Relaxed surfaces of Li2VN2 (P42/nmc)

Miller indices refer to the conventional cell with roughly a = 3.1 Å, c = 9.7 Å. A slab's termination, or an adsorbate's site, needn't be the most stable one. Unless it was free, the lattice is the bulk crystal's, which may come from another functional.

A (001) slab (8 Li, 8 N and 4 V atoms), relaxed in r2SCAN:
20
Lattice="3.2029 0 0 0 3.2029 0 0 0 32.6721" pbc="T T F"
Li 1.601 1.601 7.375
N 1.601 0 8.37
V 0 0 9.323
N 0 1.601 10.34
Li 1.601 1.601 11.359
Li 0 0 11.964
N 1.601 0 12.983
V 1.601 1.601 13.998
N 0 1.601 15.016
Li 0 0 16.037
Li 1.601 1.601 16.635
N 1.601 0 17.656
V 0 0 18.674
N 0 1.601 19.689
Li 1.601 1.601 20.708
Li 0 0 21.314
N 1.601 0 22.332
V 1.601 1.601 23.349
N 0 1.601 24.302
Li 0 0 25.297

A (102) slab (16 Li, 16 N and 8 V atoms, net moment 0.6 μB), relaxed in r2SCAN with the first 17 atoms held:
40
Lattice="3.2029 0 0 0 11.3352 0 0 0 24.9627" pbc="T T F"
N 1.601 4.7 10.499
N 1.601 10.367 10.499
N 0 2.11 10.667
N 0 7.778 10.667
Li 0 5.542 11.077
V 1.601 2.953 11.244
Li 0 0.363 11.411
Li 1.601 10.305 12.398
V 0 7.715 12.565
Li 1.601 5.125 12.732
N 1.601 2.89 13.142
N 1.601 8.557 13.142
N 0 0.3 13.309
N 0 5.968 13.309
Li 0 3.732 13.719
V 1.601 1.142 13.886
Li 0 9.888 14.053
Li 1.601 8.306 7.317
N 1.601 0.518 7.435
Li 0 2.232 7.367
V 0 10.923 7.448
N 0 4.024 7.999
N 0 9.253 8.141
N 1.601 6.412 8.191
V 1.601 4.755 8.539
Li 0 7.235 8.58
Li 1.601 0.877 9.46
V 0 9.5 9.964
Li 1.601 6.851 10.131
Li 1.601 8.427 15.086
V 0 5.921 15.192
Li 1.601 3.249 15.278
N 1.601 1.202 15.784
N 0 4.259 15.842
N 1.601 6.708 15.988
N 0 9.816 16.092
V 1.601 10.786 16.264
Li 0 1.977 16.55
Li 1.601 4.929 16.893
Li 0 7.91 16.882
